Relaxed surfaces of ErTaIr6 (P4/mmm)

Miller indices refer to the conventional cell with roughly a = 5.6 Å, c = 4.0 Å. A slab's termination, or an adsorbate's site, needn't be the most stable one. Unless it was free, the lattice is the bulk crystal's, which may come from another functional.

A (201) slab (5 Er, 30 Ir and 5 Ta atoms), relaxed in r2SCAN:
40
Lattice="5.603 0 0 0 9.6524 0 0 0 24.5004" pbc="T T F"
Er 0 6.397 7.428
Ir 1.453 8.898 7.746
Ir 4.15 8.898 7.746
Ir 0 1.584 7.766
Ir 1.487 3.925 7.781
Ir 4.116 3.925 7.781
Ir 2.801 6.369 7.807
Ta 2.801 1.554 7.854
Ir 1.459 2.386 9.938
Ir 4.144 2.386 9.938
Ir 0 4.819 9.907
Ta 2.801 4.769 9.974
Ir 1.429 7.147 9.989
Ir 4.174 7.147 9.989
Er 0 9.602 9.998
Ir 2.801 9.612 10.001
Ir 1.454 5.598 12.183
Ir 4.149 5.598 12.183
Ir 1.454 0.698 12.318
Ir 4.149 0.698 12.318
Er 0 3.148 12.25
Ir 2.801 3.148 12.25
Ir 0 7.974 12.25
Ta 2.801 7.974 12.25
Ta 2.801 1.526 14.526
Er 0 6.346 14.503
Ir 2.801 6.335 14.499
Ir 1.429 8.8 14.512
Ir 4.174 8.8 14.512
Ir 0 1.476 14.593
Ir 1.459 3.909 14.563
Ir 4.144 3.909 14.563
Ta 2.801 4.741 16.646
Ir 1.487 2.37 16.719
Ir 4.116 2.37 16.719
Ir 0 4.711 16.735
Ir 2.801 9.578 16.694
Ir 1.453 7.05 16.754
Ir 4.15 7.05 16.754
Er 0 9.551 17.073

A (100) slab (3 Er, 18 Ir and 3 Ta atoms), relaxed in r2SCAN with the first 8 atoms held:
24
Lattice="3.9299 0 0 0 5.603 0 0 0 30.6294" pbc="T T F"
Er 0 0 13.243
Ir 0 2.801 13.243
Ir 1.965 1.459 14.702
Ir 1.965 4.144 14.702
Ir 0 0 16.044
Ta 0 2.801 16.044
Ir 1.965 1.459 17.386
Ir 1.965 4.144 17.386
Er 0 0 7.588
Ir 0 2.801 7.845
Ir 1.965 1.475 9.086
Ir 1.965 4.128 9.086
Ir 0 0 10.369
Ta 0 2.801 10.536
Ir 1.965 1.444 11.785
Ir 1.965 4.159 11.785
Er 0 0 18.843
Ir 0 2.801 18.839
Ir 1.965 1.456 20.277
Ir 1.965 4.147 20.277
Ta 0 2.801 21.578
Ir 0 0 21.753
Ir 1.965 1.465 22.874
Ir 1.965 4.138 22.874

A (221) slab (6 Er, 36 Ir and 6 Ta atoms), relaxed in r2SCAN:
48
Lattice="7.9238 0 0 3.9619 8.8018 0 0 0 25.8935" pbc="T T F"
Ir 7.923 3.64 7.576
Er 3.962 1.824 8.42
Ir 6.567 5.726 8.379
Ir 9.28 5.725 8.38
Ta 7.924 1.47 8.889
Ir 5.171 7.758 8.853
Ir 10.676 7.757 8.853
Ir 1.818 3.413 9.427
Ir 6.106 3.413 9.427
Ir 7.924 7.801 9.454
Er 3.962 5.289 9.973
Ir 2.132 0.853 10.303
Ir 5.792 0.853 10.303
Ta 7.924 5.176 10.542
Ir 3.962 2.628 11.171
Ir 7.924 2.593 11.249
Ir 6.089 6.999 11.223
Ir 9.759 6.999 11.223
Er 3.962 8.679 11.91
Ir 2.003 4.35 12.062
Ir 5.921 4.35 12.062
Ta 7.924 8.767 12.151
Ir 2.062 1.697 12.947
Ir 5.861 1.697 12.947
Ir 3.962 6.058 12.873
Ir 7.924 6.139 13.021
Ta 3.962 3.429 13.743
Ir 5.965 7.847 13.832
Ir 9.882 7.847 13.832
Er 7.924 3.517 13.983
Ir 7.924 0.802 14.645
Ir 3.962 0.766 14.723
Ir 5.797 5.197 14.671
Ir 10.051 5.197 14.67
Ta 3.962 7.02 15.352
Ir 2.132 2.541 15.59
Ir 5.792 2.541 15.59
Er 7.924 6.908 15.92
Ir 3.962 4.395 16.44
Ir 5.78 8.784 16.466
Ir 10.068 8.784 16.466
Ta 7.924 1.924 17.005
Ir 6.714 4.439 17.041
Ir 9.134 4.439 17.04
Er 3.962 1.571 17.473
Ir 5.319 6.47 17.514
Ir 10.529 6.471 17.514
Ir 3.962 8.556 18.318

A (211) slab (10 Er, 60 Ir and 10 Ta atoms), relaxed in r2SCAN:
80
Lattice="9.6524 0 0 -3.2524 12.0991 0 0 0 25.8439" pbc="T T F"
Ir 1.345 11.402 7.567
Er -3.177 12.097 7.612
Ir 0.521 4.701 8.316
Ir 3.931 10.671 8.338
Ir 6.122 1.203 8.373
Ir -0.868 10.569 8.385
Ir 2.791 3.709 8.737
Ir 6.294 9.555 8.791
Ir 5.222 3.349 8.981
Ta 8.007 3.364 8.954
Ta 1.574 9.304 8.97
Ir 0.717 2.252 9.262
Ir -0.794 8.122 9.261
Er 6.359 6.786 9.416
Ir 3.943 8.23 9.364
Er 3.291 0.97 9.499
Ir 8.163 0.779 9.729
Ir 1.561 6.806 9.702
Ir -0.872 5.559 10.288
Ir 3.943 5.597 10.331
Ir 2.371 11.501 10.251
Ir -2.429 11.651 10.32
Ta 1.496 4.326 10.932
Ir 6.425 4.403 10.89
Ta 4.817 10.305 10.879
Ir -0.021 10.405 10.861
Ir 8.817 3.016 11.338
Ir 3.889 3.132 11.347
Ir 7.153 9.086 11.349
Ir 2.433 9.057 11.42
Er 6.324 1.725 11.686
Ir 1.606 1.693 11.845
Er -0.034 7.779 11.847
Ir 4.82 7.723 11.88
Ir 8.84 0.341 12.363
Ir 3.924 0.4 12.404
Ir 2.404 6.408 12.393
Ir 7.162 6.472 12.411
Ir -0.052 5.175 12.922
Ta 4.774 5.175 12.922
Ta -1.679 11.225 12.922
Ir 3.148 11.225 12.922
Ir 2.386 3.879 13.433
Ir 5.623 9.951 13.44
Ir 7.143 3.943 13.451
Ir 0.708 10.01 13.481
Er -0.071 2.572 13.996
Ir 4.728 2.627 13.964
Ir -1.71 8.657 13.999
Er 3.224 8.626 14.158
Ir 7.115 1.293 14.424
Ir 2.394 1.265 14.495
Ir 5.659 7.219 14.497
Ir 0.731 7.335 14.506
Ta -1.601 6.025 14.912
Ta 4.731 0.046 14.965
Ir 3.123 5.947 14.954
Ir 6.316 12.045 14.983
Ir 5.605 4.753 15.513
Ir -0.928 10.799 15.524
Ir 0.767 4.792 15.556
Ir 3.924 10.948 15.593
Ir 7.986 3.545 16.142
Ir 1.385 9.572 16.115
Er 6.256 9.38 16.345
Er 3.189 3.565 16.428
Ir 5.605 2.121 16.48
Ir 0.689 2.229 16.583
Ir -0.821 8.098 16.582
Ta 7.974 1.046 16.874
Ta 1.54 6.987 16.89
Ir 4.326 7.002 16.863
Ir 3.253 0.796 17.053
Ir 6.757 6.642 17.107
Ir -0.626 5.65 17.528
Ir 3.425 9.147 17.471
Ir 2.364 11.779 17.506
Ir -2.489 11.88 17.459
Er -0.18 10.353 18.232
Ir 4.95 11.048 18.277
